Relaxed point defects in TeCa2As2MgCd (R3m)

Each is one defect in a periodic cell, named by the atoms that it adds and removes. Nearby atoms may have rearranged, and its site needn't be the most stable one. Unless it was free, the lattice is the bulk crystal's, which may come from another functional.

One Te vacancy (As18Ca18Cd9Mg9Te8), relaxed in r2SCAN+rVV10:
62
Lattice="-2.1952 -6.3369 10.8096 -2.1951 1.2674 -21.6192 15.3661 6.3369 -10.8096" pbc="T T T"
Cd 8.778 5.064 -26.089
As 6.595 3.796 -25.188
As 10.975 3.8 -25.189
Ca 4.394 2.535 -23.491
Ca 8.835 2.503 -23.459
Te 8.792 5.053 -21.619
Ca 10.977 3.738 -19.794
Ca 6.583 3.804 -19.759
As 4.389 2.537 -18.029
As 8.786 2.532 -18.047
Mg 6.589 1.262 -17.159
Mg 10.977 1.267 -17.154
Mg 13.164 5.069 -17.157
Mg 2.192 1.262 -17.147
Cd -2.193 -1.274 -15.271
Cd 2.195 -1.267 -15.264
Cd 4.386 2.535 -15.267
Cd 8.782 2.534 -15.281
As -0.01 -2.541 -14.371
As 2.196 1.279 -14.371
As 6.588 1.266 -14.393
As 10.977 1.266 -14.391
As 13.173 5.071 -14.379
Ca 0.003 -0.002 -12.68
Ca 4.392 -0.003 -12.682
Ca 8.779 0.002 -12.684
Ca 10.973 3.802 -12.684
Ca -2.25 -3.832 -12.648
Te -2.206 -1.285 -10.812
Te 2.196 -1.268 -10.809
Te 8.78 2.535 -10.814
Ca 6.584 1.271 -8.952
Ca 10.974 1.268 -8.954
Ca 13.227 5.101 -8.984
Ca 0.002 -2.536 -8.95
Ca 2.197 1.266 -8.95
As -2.199 -3.804 -7.231
As -0.001 0.001 -7.222
As 4.388 0 -7.22
As 8.781 -0.011 -7.236
As 10.985 3.808 -7.236
Mg 2.195 -1.267 -6.337
Mg 6.591 -1.268 -6.35
Mg 8.78 2.535 -6.343
Mg 13.168 2.541 -6.347
Cd -2.188 -3.801 -4.461
Cd -0.001 0.001 -4.464
Cd 4.388 0.004 -4.457
Cd 8.784 0.005 -4.469
As 2.192 -1.265 -3.563
As 6.588 -1.268 -3.583
Ca 4.395 -2.537 -1.874
Ca -0.001 -2.473 -1.839
Te -2.185 -3.784 -0.002
Te 2.185 -3.784 -0.004
Te 4.369 0 -0.004
Te 8.801 -0.001 0
Ca 2.14 -1.236 1.828
Ca 6.582 -1.268 1.858
As 0 -2.53 3.578
As 4.381 -2.529 3.583
Mg 2.198 -3.796 4.472
